Relaxed structures from a DFT study of B on Si's site next to N on O's site in SiO2 (P3221)

They can include metastable forms, forms that only their symmetry keeps from distorting, and reference structures, such as a clean host or a free molecule. Many lattices were held, and may come from another functional. Learned potentials proposed many of the starting structures, and made any amorphous part.

A supercell with the defect (1 B, 1 N, 95 O and 47 Si atoms, charge -1, net moment 1 μB), relaxed in HSE06:
144
Lattice="-12.2981 4.2602 0 -2.4596 -12.7805 0 7.3788 4.2602 10.8321" pbc="T T T"
Si -6.068 -10.525 0.002
Si -8.581 -6.266 0.001
Si -6.078 -2.008 0
Si -1.156 -1.998 0.006
Si -8.548 2.291 -0.001
O -12.062 -6.055 0.5
O -4.619 -10.295 0.638
O -7.118 -6.039 0.645
O -9.535 -1.741 0.634
O -4.631 -1.738 0.649
O -7.091 2.524 0.65
O -2.174 -6.002 0.685
O -12.005 2.486 0.659
N -1.979 -11.085 1.124
O -4.643 -6.776 1.136
O -9.604 -6.726 1.146
O -4.635 1.761 1.148
O -11.994 -2.452 1.16
O -7.087 -2.504 1.157
O -2.171 -2.493 1.157
O -9.539 1.763 1.161
Si -3.525 -10.802 1.734
Si -11.119 -6.484 1.696
Si -6.093 -6.531 1.785
Si -1.147 -6.501 1.82
Si -8.545 -2.259 1.796
Si -3.621 -2.245 1.801
Si -10.987 2.012 1.816
Si -6.084 2.009 1.799
O -6.601 -7.905 2.45
O -9.074 -3.635 2.433
O -4.145 -3.631 2.427
O -6.608 0.626 2.437
O -1.675 0.628 2.417
O -11.52 -7.86 2.456
O -1.648 -7.864 2.495
O -11.494 0.628 2.466
O -3.481 -9.678 2.915
O -6.008 -5.404 2.938
O -11.019 -5.342 2.864
O -1.075 -5.377 2.977
O -8.469 -1.142 2.958
O -3.543 -1.132 2.962
O 1.391 -1.146 2.986
O -6.001 3.111 2.974
Si -7.524 -8.529 3.615
Si -2.594 -8.537 3.607
Si -10.048 -4.272 3.556
Si -5.068 -4.27 3.583
Si -0.136 -4.247 3.623
Si -7.531 -0.004 3.601
Si -2.594 0.018 3.581
Si -9.972 4.274 3.602
O -10.928 -3.106 4.243
O -6.003 -3.138 4.237
O -3.54 1.143 4.242
O -8.448 -7.397 4.278
O -3.562 -7.432 4.283
O -1.079 -3.11 4.259
O -8.465 1.125 4.26
O 1.383 1.106 4.315
O -9.127 -4.924 4.713
O -4.119 -4.903 4.721
O -6.593 -0.638 4.748
O -9.012 3.633 4.746
O -1.666 -9.153 4.776
O 0.79 -4.872 4.786
O -1.681 -0.612 4.757
O -4.125 3.632 4.769
Si -8.554 -6.254 5.408
Si -3.634 -6.276 5.408
Si 1.304 -6.264 5.417
Si -6.086 -2.02 5.399
Si -1.182 -1.991 5.416
Si -3.616 2.249 5.411
Si -8.537 2.25 5.416
Si 1.309 2.256 5.434
O -4.64 -1.773 6.05
O -7.115 -5.953 6.067
O -2.181 -6.035 6.058
O -9.552 -1.763 6.085
O 0.261 -1.746 6.081
O -7.096 2.436 6.105
O -2.16 2.495 6.053
O 2.761 2.514 6.082
O -7.102 -2.534 6.535
O 2.721 -2.492 6.549
O 0.283 -6.767 6.561
O -4.66 -6.7 6.575
O -2.197 -2.504 6.559
O -4.62 1.75 6.568
O 0.305 1.789 6.607
O -7.083 6.022 6.579
Si -1.166 -6.519 7.214
Si -6.105 -6.429 7.24
Si -8.526 -2.262 7.234
Si 1.281 -2.255 7.218
Si -3.644 -2.248 7.228
Si -1.161 2.022 7.226
Si 3.765 2.002 7.233
Si -6.065 1.959 7.256
O -1.677 -7.897 7.872
O 3.233 -7.907 7.86
O -4.164 -3.597 7.917
O 0.769 -3.632 7.873
O -6.518 0.587 7.947
O -1.663 0.646 7.881
O 3.246 0.618 7.867
O -4.154 4.956 7.87
O -3.547 -1.086 8.334
O -1.089 -5.398 8.369
O 3.889 -5.412 8.381
O -6.036 -5.316 8.398
O 1.366 -1.136 8.376
O -5.978 3.131 8.367
O 3.841 3.109 8.402
O -1.115 3.157 8.372
Si 2.315 -8.519 9.033
Si -0.161 -4.261 9.031
Si -2.617 0.017 9.023
Si 2.325 -0.022 9.027
Si -5.065 4.284 9.016
Si -0.161 4.274 9.029
Si -5.133 -4.156 9.103
Si -7.409 -0.11 9.127
O 1.366 -7.388 9.672
O 3.923 -3.201 9.721
O -1.106 -3.133 9.678
O -6.05 -3.038 9.745
O 1.402 1.114 9.696
O -3.538 1.167 9.668
O -6.019 5.397 9.683
O -1.076 5.42 9.681
O -4.163 -4.864 10.197
O 0.777 -4.89 10.182
O 3.267 -0.683 10.15
O -1.675 -0.62 10.164
O 0.771 3.618 10.171
O 5.708 3.642 10.193
O -4.117 3.666 10.167
O -6.521 -0.75 10.262
Si 3.784 -2.053 10.828
B -6.04 -2.025 10.813
Si -3.615 2.284 10.823
